Relaxed crystal structures

Pd7Sn (Fm-3m), relaxed in r2SCAN:
{"group": "Fm-3m", "cell": {"a": 7.915}, "sites": [["Pd", "4a", 0, 0, 0], ["Pd", "24d", 0, 0.25, 0.25], ["Sn", "4b", 0.5, 0.5, 0.5]]}

ScPd7 (Fm-3m), relaxed in r2SCAN:
{"group": "Fm-3m", "cell": {"a": 7.881}, "sites": [["Sc", "4a", 0, 0, 0], ["Pd", "4b", 0.5, 0.5, 0.5], ["Pd", "24d", 0, 0.25, 0.25]]}

NaCa7 (Fm-3m), relaxed in r2SCAN:
{"group": "Fm-3m", "cell": {"a": 11.09}, "sites": [["Na", "4a", 0, 0, 0], ["Ca", "4b", 0.5, 0.5, 0.5], ["Ca", "24d", 0, 0.25, 0.25]]}

CaPd7 (Fm-3m), relaxed in r2SCAN:
{"group": "Fm-3m", "cell": {"a": 7.964}, "sites": [["Ca", "4a", 0, 0, 0], ["Pd", "4b", 0.5, 0.5, 0.5], ["Pd", "24d", 0, 0.25, 0.25]]}

Ca7La (Fm-3m), no spin, relaxed in r2SCAN:
{"group": "Fm-3m", "cell": {"a": 11.082}, "sites": [["La", "4a", 0, 0, 0], ["Ca", "4b", 0.5, 0.5, 0.5], ["Ca", "24d", 0, 0.25, 0.25]]}

NaCa6La (Fm-3m), no spin, relaxed in r2SCAN:
{"group": "Fm-3m", "cell": {"a": 11.033}, "sites": [["Na", "4a", 0, 0, 0], ["La", "4b", 0.5, 0.5, 0.5], ["Ca", "24d", 0, 0.25, 0.25]]}

CaPd7 (Fm-3m), relaxed in MS2:
{"group": "Fm-3m", "cell": {"a": 7.914}, "sites": [["Ca", "4a", 0, 0, 0], ["Pd", "4b", 0.5, 0.5, 0.5], ["Pd", "24d", 0, 0.25, 0.25]]}
